Relaxed crystal structures

Eu2GeSe4 (P21), relaxed in r2SCAN:
{"group": "P2_1", "cell": {"a": 6.942, "b": 7.153, "c": 8.291, "beta": 107.76}, "sites": [["Eu", "2a", 0.2222, 0, 0.0546], ["Eu", "2a", 0.2509, 0.9849, 0.563], ["Ge", "2a", 0.2349, 0.5325, 0.8064], ["Se", "2a", 0.0184, 0.268, 0.2627], ["Se", "2a", 0.0272, 0.2625, 0.7512], ["Se", "2a", 0.4225, 0.5891, 0.0918], ["Se", "2a", 0.429, 0.5729, 0.6181]]}

GeNb3Se6 (P63/mcm), relaxed in r2SCAN:
{"group": "P6_3/mcm", "cell": {"a": 6.055, "c": 14.132}, "sites": [["Nb", "2a", 0, 0, 0.25], ["Nb", "4c", "1/3", "2/3", 0.25], ["Ge", "2b", 0, 0, 0], ["Se", "12k", 0.336, 0, 0.1326]]}

EuIr4Ge2 (Cmmm), relaxed in r2SCAN:
{"group": "Cmmm", "cell": {"a": 4.083, "b": 14.413, "c": 4.012}, "sites": [["Eu", "2a", 0, 0, 0], ["Ir", "4i", 0, 0.3125, 0], ["Ir", "4j", 0, 0.1819, 0.5], ["Ge", "4j", 0, 0.4104, 0.5]]}

GeIr2Se4 (C2/m), relaxed in r2SCAN:
{"group": "I2/m", "cell": {"a": 6.558, "b": 3.783, "c": 12.301, "beta": 89.98}, "sites": [["Ge", "2a", 0, 0, 0], ["Ir", "4i", 0.993, 0, 0.254], ["Se", "4i", 0.3342, 0, 0.3507], ["Se", "4i", 0.3311, 0, 0.8524]]}

EuAu4Ge2 (Cmmm), relaxed in r2SCAN:
{"group": "Cmmm", "cell": {"a": 4.499, "b": 13.732, "c": 4.531}, "sites": [["Eu", "2a", 0, 0, 0], ["Au", "4i", 0, 0.3207, 0], ["Au", "4j", 0, 0.1788, 0.5], ["Ge", "4j", 0, 0.4092, 0.5]]}

GeTa3Se6 (P63/mcm), relaxed in r2SCAN:
{"group": "P6_3/mcm", "cell": {"a": 6.02, "c": 14.218}, "sites": [["Ta", "2a", 0, 0, 0.25], ["Ta", "4c", "1/3", "2/3", 0.25], ["Ge", "2b", 0, 0, 0], ["Se", "12k", 0.3365, 0, 0.1333]]}

GeTa3Se6 (P6322), no spin, relaxed in r2SCAN:
{"group": "P6_322", "cell": {"a": 6.016, "c": 14.097}, "sites": [["Ge", "2c", "1/3", "2/3", 0.25], ["Ta", "6g", 0.665, 0, 0], ["Se", "12i", 0.0013, 0.3342, 0.1181]]}

GeTa3Se6 (P6322), no spin, relaxed in r2SCAN:
{"group": "P6_322", "cell": {"a": 6.025, "c": 14.195}, "sites": [["Ta", "2a", 0, 0, 0], ["Ta", "4f", "1/3", "2/3", -0.0001], ["Ge", "2c", "1/3", "2/3", 0.25], ["Se", "12i", 0.3332, 0.0031, 0.1167]]}

EuTa3Se6 (P6322), relaxed in r2SCAN:
{"group": "P6_322", "cell": {"a": 6.042, "c": 15.302}, "sites": [["Ta", "2a", 0, 0, 0], ["Ta", "4f", "1/3", "2/3", 1.0015], ["Eu", "2c", "1/3", "2/3", 0.25], ["Se", "12i", 0.3343, 0.0067, 0.1079]]}

EuPt4Ge2 (Cmmm), relaxed in r2SCAN:
{"group": "Cmmm", "cell": {"a": 4.193, "b": 14.192, "c": 4.199}, "sites": [["Eu", "2a", 0, 0, 0], ["Pt", "4i", 0, 0.3227, 0], ["Pt", "4j", 0, 0.1796, 0.5], ["Ge", "4j", 0, 0.4097, 0.5]]}
